Relaxed structures: Pnma Ni2Si(001) on Fm-3m TiN(100)

4 cells of Ni2Si(001) on 8 of TiN(100), with [1-10] along [011]; the film is strained by +1.7% and −3.1% in the plane and +0.6% along its normal. The learned potential PET-MAD placed the film on the substrate, for up to three pairs of terminations. DFT then relaxed up to 6 Å on each side of the interface, with the rest of the substrate held and the rest of the film rigid, and the same atoms of each slab alone.

The strained slab of Pnma Ni2Si(001) alone (64 Ni and 32 Si atoms), relaxed in r2SCAN+rVV10:
96
Lattice="-5.9858 0 0 -2.9929 -11.9716 0 0 0 26.88" pbc="T T F"
Si -7.39 -10.151 6.913
Si -5.145 -7.158 6.913
Si -2.9 -4.165 6.913
Si -0.655 -1.173 6.913
Ni -5.518 -11.62 7.245
Ni -3.273 -8.627 7.245
Ni -7.015 -5.634 7.245
Ni -4.77 -2.641 7.246
Ni -5.645 -9.127 7.998
Ni -3.4 -6.134 7.998
Ni -1.155 -3.141 7.998
Ni -4.896 -0.148 7.998
Si -3.859 -10.541 8.325
Si -7.601 -7.548 8.325
Si -5.356 -4.555 8.325
Si -3.111 -1.562 8.325
Ni -7.853 -9.713 9.113
Ni -5.609 -6.72 9.113
Ni -3.364 -3.727 9.113
Ni -1.119 -0.734 9.113
Ni -5.992 -11.206 9.668
Ni -3.747 -8.213 9.668
Ni -1.502 -5.22 9.667
Ni -5.243 -2.227 9.668
Si -5.811 -8.978 10.311
Si -3.566 -5.985 10.311
Si -1.322 -2.993 10.311
Si -5.063 0 10.311
Ni -3.821 -10.533 10.678
Ni -7.562 -7.54 10.678
Ni -5.318 -4.547 10.678
Ni -3.073 -1.554 10.678
Ni -7.404 -10.112 11.545
Ni -5.16 -7.119 11.545
Ni -2.915 -4.126 11.545
Ni -0.67 -1.133 11.545
Si -5.403 -11.675 11.919
Si -3.158 -8.682 11.919
Si -6.899 -5.69 11.919
Si -4.654 -2.697 11.919
Ni -5.225 -9.448 12.583
Ni -2.98 -6.456 12.583
Ni -6.721 -3.463 12.583
Ni -4.476 -0.47 12.583
Ni -3.355 -10.945 13.172
Ni -7.096 -7.952 13.172
Ni -4.851 -4.959 13.172
Ni -2.607 -1.966 13.172
Si -7.288 -10.177 13.832
Si -5.043 -7.184 13.832
Si -2.798 -4.191 13.832
Si -0.554 -1.198 13.832
Ni -5.529 -11.597 14.227
Ni -3.284 -8.604 14.227
Ni -7.025 -5.612 14.227
Ni -4.781 -2.619 14.227
Ni -5.663 -9.064 15.04
Ni -3.419 -6.071 15.04
Ni -1.174 -3.078 15.04
Ni -4.915 -0.085 15.04
Si -3.893 -10.501 15.41
Si -7.634 -7.508 15.41
Si -5.39 -4.515 15.41
Si -3.145 -1.522 15.41
Ni -7.82 -9.733 16.109
Ni -5.576 -6.741 16.109
Ni -3.331 -3.748 16.109
Ni -1.086 -0.755 16.109
Ni -5.956 -11.232 16.676
Ni -3.711 -8.239 16.676
Ni -1.466 -5.246 16.676
Ni -5.208 -2.253 16.676
Si -5.765 -9.008 17.342
Si -3.52 -6.016 17.342
Si -1.275 -3.023 17.342
Si -5.016 -0.03 17.342
Ni -3.77 -10.572 17.653
Ni -7.511 -7.579 17.653
Ni -5.266 -4.586 17.653
Ni -3.021 -1.593 17.653
Ni -7.355 -10.143 18.585
Ni -5.11 -7.15 18.585
Ni -2.866 -4.157 18.585
Ni -0.621 -1.165 18.585
Si -5.346 -11.726 19.128
Si -3.102 -8.733 19.128
Si -6.843 -5.74 19.128
Si -4.598 -2.747 19.128
Ni -5.187 -9.478 19.482
Ni -2.943 -6.485 19.482
Ni -6.684 -3.492 19.482
Ni -4.439 -0.499 19.482
Ni -3.286 -10.998 19.909
Ni -7.027 -8.005 19.909
Ni -4.783 -5.012 19.909
Ni -2.538 -2.019 19.909
